Relaxed structures: Im-3m Li(110) on P42/mnm IrO2(110)

12 cells of Li(110) on 5 of IrO2(110), with [1-11] along [1-1-2]; the film is strained by −0.1% and −2.4% in the plane and +0.4% along its normal. The learned potential PET-MAD placed the film on the substrate, for up to three pairs of terminations. DFT then relaxed up to 6 Å on each side of the interface, with the rest of the substrate held and the rest of the film rigid, and the same atoms of each slab alone.

The interface (Ir40Li60O80), relaxed in r2SCAN+rVV10:
180
Lattice="-6.3177 6.3217 0 -9.4765 -6.3217 0 0 0 35.84" pbc="T T F"
O -9.477 -6.303 6.649
O -12.636 0.018 6.649
O -9.477 0.018 6.649
O -6.318 0.018 6.649
O -3.159 0.019 6.649
O -11.056 -4.347 7.761
O -7.897 -4.347 7.761
O -11.056 -1.941 7.756
O -7.897 -1.941 7.756
O -4.738 -1.941 7.756
Ir -14.214 0.018 7.796
Ir -11.056 0.018 7.796
Ir -7.897 0.017 7.796
Ir -4.738 0.017 7.796
Ir -1.579 0.017 7.796
O -11.056 1.975 7.761
O -7.897 1.975 7.761
O -4.738 1.975 7.761
O -7.897 4.38 7.756
O -4.738 4.38 7.756
Ir -12.635 -3.143 7.882
Ir -9.477 -3.143 7.882
Ir -6.318 -3.143 7.882
Ir -9.477 3.179 7.882
Ir -6.318 3.179 7.882
O -9.477 -6.309 9.048
O -12.636 0.012 9.048
O -9.477 0.012 9.048
O -6.318 0.012 9.048
O -3.16 0.012 9.048
O -9.477 -3.18 9.799
O -6.318 -3.18 9.799
O -9.477 3.142 9.799
O -6.318 3.142 9.799
O -3.159 3.142 9.799
O -7.898 -5.111 10.994
Ir -11.056 -3.163 10.997
Ir -7.897 -3.163 10.997
O -14.215 -1.217 10.985
O -11.056 -1.217 10.985
O -7.897 -1.217 10.985
O -4.738 -1.217 10.985
Ir -12.635 -0.001 10.992
Ir -9.476 -0.001 10.992
Ir -6.317 -0.001 10.992
Ir -3.159 -0.001 10.992
O -11.057 1.211 10.994
O -7.898 1.211 10.994
O -4.739 1.211 10.994
O -1.58 1.211 10.994
Ir -11.056 3.159 10.997
Ir -7.897 3.159 10.997
Ir -4.739 3.159 10.997
O -7.897 5.105 10.985
Ir -6.317 6.32 10.992
O -9.477 -3.161 12.217
O -6.318 -3.161 12.217
O -9.476 3.161 12.217
O -6.318 3.161 12.217
O -3.159 3.161 12.217
O -12.635 0 12.96
O -9.477 0 12.96
O -6.318 0 12.96
O -3.159 0 12.96
O 0 0 12.96
O -11.053 -4.373 14.171
O -7.898 -4.377 14.174
Ir -9.474 -3.16 14.173
Ir -6.319 -3.163 14.174
O -11.052 -1.949 14.177
O -7.895 -1.946 14.176
O -4.741 -1.948 14.173
Ir -14.211 -0.004 14.171
Ir -11.056 -0.001 14.177
Ir -7.902 0.003 14.171
Ir -4.743 0.003 14.161
Ir -1.576 -0.002 14.161
O -11.06 1.946 14.178
O -7.902 1.95 14.175
O -4.74 1.951 14.17
Ir -9.479 3.159 14.177
Ir -6.32 3.161 14.18
Ir -3.159 3.161 14.176
O -7.898 4.371 14.172
O -4.736 4.37 14.175
O -3.159 0.001 15.338
O -12.632 -0.024 15.376
O -9.48 0.025 15.376
O -6.328 0.027 15.356
O -6.308 6.294 15.356
O -6.321 -3.183 16.13
O -12.64 -3.147 16.133
O -9.474 -3.142 16.128
O -9.474 3.136 16.138
O -6.321 3.159 16.147
Ir -11.057 -3.176 17.336
Ir -7.899 -3.163 17.348
Ir -4.74 -3.158 17.341
O -4.733 -1.215 17.383
Ir -6.304 -0.017 17.425
Ir -3.16 -0.007 17.376
Ir -0.018 0.007 17.42
O -4.736 1.194 17.422
O -1.587 1.203 17.382
Ir -4.74 3.141 17.362
Ir -7.899 3.168 17.368
O -7.903 5.115 17.431
O -7.909 -5.114 17.463
O -7.889 -1.215 17.468
Ir -12.645 0.005 17.471
Ir -9.471 -0.017 17.476
O -14.224 -1.222 17.597
O -11.063 -1.224 17.564
O -11.054 1.212 17.57
O -7.891 1.21 17.605
O -9.49 -3.24 18.709
O -6.313 -3.082 18.716
O -3.131 2.982 18.704
O -6.316 3.158 18.7
O -9.51 3.314 18.717
Li -4.721 -1.623 19.248
Li -4.24 1.493 19.25
Li -8.44 -4.743 19.272
Li -12.813 -1.657 19.323
Li -10.186 -1.62 19.326
Li -7.379 -1.569 19.284
Li -6.872 1.537 19.316
Li -11.97 1.604 19.31
Li -1.647 1.6 19.252
Li -8.42 4.796 19.261
Li -5.768 4.79 19.3
Li -9.336 1.625 19.35
Li -6.417 -3.1 21.946
Li -5.138 -0.3 21.872
Li -1.611 0.02 21.887
Li -14.011 0.404 21.903
Li -9.74 -3.572 21.971
Li -8.528 -0.822 21.968
Li -9.389 3.692 21.975
Li -11.911 -1.492 22.148
Li -10.643 1.007 22.068
Li -3.659 2.238 22.054
Li -5.9 4.16 22.12
Li -7.232 1.659 22.189
Li -9.429 -6.01 24.416
Li -11.535 -3.903 24.416
Li -8.113 -3.376 24.416
Li -4.691 -2.849 24.416
Li -13.641 -1.796 24.416
Li -10.219 -1.269 24.416
Li -6.797 -0.742 24.416
Li -3.375 -0.215 24.416
Li -12.325 0.839 24.416
Li -8.903 1.365 24.416
Li -5.481 1.892 24.416
Li -7.587 4 24.416
Li -9.821 -3.65 26.838
Li -6.399 -3.123 26.838
Li -11.927 -1.543 26.838
Li -8.505 -1.016 26.838
Li -5.083 -0.489 26.838
Li -1.661 0.038 26.838
Li -14.033 0.564 26.838
Li -10.611 1.091 26.838
Li -7.189 1.618 26.838
Li -3.767 2.145 26.838
Li -9.295 3.725 26.838
Li -5.873 4.252 26.838
Li -9.429 -6.006 29.204
Li -11.534 -3.899 29.204
Li -8.113 -3.372 29.204
Li -4.69 -2.845 29.204
Li -13.64 -1.792 29.204
Li -10.218 -1.265 29.204
Li -6.796 -0.738 29.204
Li -3.374 -0.211 29.204
Li -12.324 0.842 29.204
Li -8.902 1.369 29.204
Li -5.48 1.896 29.204
Li -7.586 4.003 29.204

The strained slab of Im-3m Li(110) alone (Li60), relaxed in r2SCAN+rVV10:
60
Lattice="-6.3177 6.3217 0 -9.4765 -6.3217 0 0 0 23.04" pbc="T T F"
Li -9.434 -6.025 6.735
Li -11.54 -3.918 6.735
Li -8.117 -3.391 6.735
Li -4.695 -2.864 6.735
Li -13.645 -1.81 6.735
Li -10.223 -1.284 6.735
Li -6.801 -0.757 6.735
Li -3.379 -0.23 6.735
Li -12.329 0.824 6.735
Li -8.907 1.35 6.735
Li -5.485 1.877 6.735
Li -7.591 3.985 6.735
Li -9.826 -3.666 9.1
Li -6.404 -3.14 9.1
Li -11.932 -1.559 9.1
Li -8.51 -1.032 9.1
Li -5.088 -0.506 9.1
Li -1.666 0.021 9.1
Li -14.038 0.548 9.1
Li -10.616 1.075 9.1
Li -7.194 1.602 9.1
Li -3.772 2.129 9.1
Li -9.3 3.709 9.1
Li -5.878 4.236 9.1
Li -9.434 -6.03 11.517
Li -11.54 -3.923 11.517
Li -8.118 -3.396 11.517
Li -4.695 -2.869 11.517
Li -13.646 -1.816 11.517
Li -10.223 -1.289 11.517
Li -6.801 -0.762 11.517
Li -3.379 -0.235 11.517
Li -12.329 0.818 11.517
Li -8.907 1.345 11.517
Li -5.485 1.872 11.517
Li -7.591 3.979 11.517
Li -9.826 -3.67 13.939
Li -6.404 -3.144 13.939
Li -11.932 -1.563 13.939
Li -8.509 -1.036 13.939
Li -5.087 -0.509 13.939
Li -1.665 0.017 13.939
Li -14.037 0.544 13.939
Li -10.615 1.071 13.939
Li -7.193 1.598 13.939
Li -3.771 2.125 13.939
Li -9.299 3.705 13.939
Li -5.877 4.232 13.939
Li -9.433 -6.026 16.305
Li -11.539 -3.919 16.305
Li -8.117 -3.392 16.305
Li -4.695 -2.865 16.305
Li -13.645 -1.812 16.305
Li -10.223 -1.285 16.305
Li -6.801 -0.758 16.305
Li -3.379 -0.231 16.305
Li -12.329 0.822 16.305
Li -8.907 1.349 16.305
Li -5.485 1.876 16.305
Li -7.59 3.983 16.305
